Relaxed crystal structures

La4Pd3Sn (Pmm2), relaxed in r2SCAN:
{"group": "Pmm2", "cell": {"a": 4.215, "b": 4.647, "c": 11.208}, "sites": [["La", "1a", 0, 0, 0], ["La", "1b", 0, 0.5, 0.2943], ["La", "1c", 0.5, 0, 0.5106], ["La", "1d", 0.5, 0.5, 0.7669], ["Pd", "1a", 0, 0, 0.7241], ["Pd", "1b", 0, 0.5, 0.5607], ["Pd", "1c", 0.5, 0, 0.2352], ["Sn", "1d", 0.5, 0.5, 0.0679]]}

LaC (I4/mmm), relaxed in r2SCAN:
{"group": "I4/mmm", "cell": {"a": 3.775, "c": 5.742}, "sites": [["La", "2a", 0, 0, 0], ["C", "2b", 0, 0, 0.5]]}

LaF3 (P-3c1), relaxed in r2SCAN:
{"group": "P-3c1", "cell": {"a": 7.185, "c": 7.348}, "sites": [["La", "6f", 0.6582, 0, 0.25], ["F", "12g", 0.3674, 0.056, 0.0812], ["F", "4d", "1/3", "2/3", 0.1828], ["F", "2a", 0, 0, 0.25]]}

La4Pd3Sn (Pmm2), relaxed in BEEF-vdW:
{"group": "Pmm2", "cell": {"a": 4.226, "b": 4.678, "c": 11.413}, "sites": [["La", "1a", 0, 0, 0], ["La", "1b", 0, 0.5, 0.2918], ["La", "1c", 0.5, 0, 0.5112], ["La", "1d", 0.5, 0.5, 0.7703], ["Pd", "1a", 0, 0, 0.7272], ["Pd", "1b", 0, 0.5, 0.558], ["Pd", "1c", 0.5, 0, 0.2351], ["Sn", "1d", 0.5, 0.5, 0.0658]]}
